Relaxed surfaces of CsN3Ti6O6 (P-31m)

Miller indices refer to the conventional cell with roughly a = 5.2 Å, c = 9.5 Å. A slab's termination, or an adsorbate's site, needn't be the most stable one. Unless it was free, the lattice is the bulk crystal's, which may come from another functional.

A (0001) slab (4 Cs, 12 N, 24 O and 24 Ti atoms), relaxed in r2SCAN:
64
Lattice="5.1513 0 0 0 8.9224 0 0 0 35.6599" pbc="T T F"
Cs 5.119 0 8.501
O 1.703 0 10.738
O 4.297 1.477 10.754
O 1.708 2.977 10.779
O 4.283 4.461 10.792
O 1.708 5.945 10.779
O 4.297 7.445 10.754
Ti 3.445 2.943 11.749
Ti 0.868 4.461 11.704
Ti 3.445 5.979 11.749
Ti 3.397 0 11.825
Ti 0.867 1.481 11.815
Ti 0.867 7.441 11.815
N 5.145 0 13.026
N 2.576 1.499 13.018
N 5.142 2.985 13.003
N 2.565 4.461 12.993
N 5.142 5.937 13.003
N 2.576 7.423 13.018
Ti 1.724 0 14.238
Ti 4.269 1.477 14.248
Ti 1.698 2.937 14.245
Ti 1.698 5.985 14.245
Ti 4.269 7.445 14.248
Ti 4.303 4.461 14.251
O 3.431 3.002 15.244
O 0.868 4.461 15.235
O 3.431 5.921 15.244
O 3.43 0 15.284
O 0.842 1.5 15.267
O 0.842 7.423 15.267
Cs 0.039 0 17.834
Cs 2.537 4.461 17.826
O 1.708 0 20.425
O 4.296 1.46 20.416
O 1.734 2.961 20.393
O 4.297 4.461 20.376
O 1.734 5.961 20.393
O 4.296 7.463 20.416
Ti 3.424 0 21.409
Ti 0.877 1.524 21.415
Ti 3.458 2.984 21.412
Ti 0.852 4.461 21.422
Ti 3.458 5.939 21.412
Ti 0.877 7.398 21.415
N 5.151 2.962 22.641
N 2.582 4.461 22.634
N 5.151 5.96 22.641
N 0.011 0 22.667
N 2.585 1.476 22.656
N 2.585 7.446 22.656
Ti 1.709 2.98 23.845
Ti 4.33 4.461 23.835
Ti 1.709 5.943 23.845
Ti 4.282 1.518 23.911
Ti 4.282 7.404 23.911
Ti 1.708 0 23.956
O 3.444 0 24.868
O 0.868 1.484 24.88
O 3.43 2.984 24.906
O 0.873 4.461 24.922
O 3.43 5.938 24.906
O 0.868 7.438 24.88
Cs 2.608 4.461 27.159

A (2-1-12) slab (5 Cs, 15 N, 30 O and 30 Ti atoms), relaxed in r2SCAN:
80
Lattice="8.9224 0 0 0 10.93 0 0 0 26.386" pbc="T T F"
O 2.981 2.601 8.094
O 5.941 2.601 8.094
O 0 2.665 8.167
N 0 0.071 8.631
Ti 1.476 1.609 8.588
Ti 4.461 1.561 8.63
Ti 7.446 1.609 8.588
N 2.992 0.035 8.679
N 5.93 0.035 8.679
Cs 4.461 5.437 8.676
O 0 8.267 9.018
O 3.009 8.252 9.025
O 5.913 8.252 9.025
Ti 1.487 9.555 8.999
Ti 4.461 9.561 8.981
Ti 7.436 9.555 8.999
O 1.5 1.686 10.444
O 7.422 1.686 10.444
O 4.461 1.67 10.485
Ti 0 0.263 10.813
Ti 2.925 0.308 10.821
Ti 5.997 0.308 10.821
Cs 0 4.397 10.848
N 4.461 9.778 10.924
N 1.49 9.769 10.967
N 7.432 9.769 10.967
Ti 0 8.321 11.068
Ti 2.901 8.258 11.085
Ti 6.022 8.258 11.085
O 4.461 6.965 11.321
O 1.492 6.964 11.353
O 7.431 6.964 11.353
O 0 0.396 12.82
O 3.011 0.384 12.812
O 5.911 0.384 12.812
Ti 1.499 10.013 12.997
Ti 7.423 10.013 12.997
Ti 4.461 10.005 13.147
Cs 4.461 3.037 13.193
Ti 4.461 6.999 13.239
N 0 8.502 13.193
N 2.995 8.502 13.193
N 5.927 8.502 13.193
Ti 1.499 6.991 13.389
Ti 7.423 6.991 13.389
O 0 5.678 13.566
O 3.011 5.69 13.574
O 5.911 5.69 13.574
O 1.492 10.041 15.033
O 7.431 10.041 15.033
O 4.461 10.039 15.065
Ti 0 8.684 15.318
Ti 2.901 8.747 15.301
Ti 6.022 8.747 15.301
N 1.49 7.236 15.419
N 7.432 7.236 15.419
Cs 0 1.677 15.538
N 4.461 7.227 15.462
Ti 0 5.812 15.573
Ti 2.925 5.766 15.565
Ti 5.997 5.766 15.565
O 1.5 4.389 15.942
O 4.461 4.404 15.901
O 7.422 4.389 15.942
Ti 1.487 7.449 17.387
Ti 4.461 7.443 17.405
Ti 7.436 7.449 17.387
O 0 8.737 17.368
O 3.009 8.752 17.361
O 5.913 8.752 17.361
Cs 4.461 0.637 17.71
N 2.992 6.039 17.707
N 5.93 6.039 17.707
Ti 1.476 4.465 17.798
Ti 4.461 4.514 17.756
Ti 7.446 4.465 17.798
N 0 6.003 17.755
O 0 3.409 18.219
O 2.981 3.474 18.292
O 5.941 3.474 18.292

A (11-20) slab (4 Cs, 12 N, 24 O and 24 Ti atoms), relaxed in r2SCAN:
64
Lattice="8.9224 0 0 0 9.64 0 0 0 27.5507" pbc="T T F"
O 2.967 2.068 8.226
O 5.955 2.068 8.226
O 0 2.242 8.311
Ti 1.484 1.471 9.127
Ti 7.439 1.471 9.127
Ti 4.461 1.474 9.176
N 0 0.113 9.884
N 3.001 0.121 9.948
N 5.921 0.121 9.948
Cs 0 4.871 9.987
O 1.499 2.398 10.751
O 4.461 2.381 10.8
O 7.424 2.398 10.751
Ti 1.5 8.666 10.849
Ti 7.422 8.666 10.849
Ti 4.461 8.648 10.858
O 0 7.481 11.419
O 2.982 7.497 11.429
O 5.94 7.497 11.429
Ti 0 1.295 11.746
Ti 2.907 1.352 11.731
Ti 6.016 1.352 11.731
N 1.505 0.074 12.501
N 4.461 0.072 12.456
N 7.417 0.074 12.501
Cs 4.461 4.879 12.484
Ti 0 8.46 13.228
Ti 2.936 8.428 13.362
Ti 5.986 8.428 13.362
O 0 2.295 13.469
O 3.001 2.316 13.455
O 5.922 2.316 13.455
O 1.461 7.324 14.096
O 4.461 7.345 14.082
O 7.462 7.324 14.096
Ti 1.525 1.212 14.189
Ti 7.397 1.212 14.189
Ti 4.461 1.18 14.323
N 2.956 9.566 15.05
N 5.966 9.566 15.05
Cs 0 4.761 15.066
N 0 9.568 15.094
Ti 1.554 8.288 15.82
Ti 4.461 8.345 15.805
Ti 7.368 8.288 15.82
O 1.479 2.143 16.122
O 7.443 2.143 16.122
O 4.461 2.159 16.132
Ti 0 0.992 16.693
Ti 2.961 0.974 16.702
Ti 5.961 0.974 16.702
O 2.963 7.242 16.799
O 5.96 7.242 16.799
O 0 7.259 16.751
Cs 4.461 4.769 17.564
N 1.46 9.519 17.603
N 7.463 9.519 17.603
N 4.461 9.527 17.666
Ti 0 8.166 18.374
Ti 2.978 8.169 18.423
Ti 5.945 8.169 18.423
O 4.461 7.398 19.24
O 1.494 7.572 19.324
O 7.428 7.572 19.324
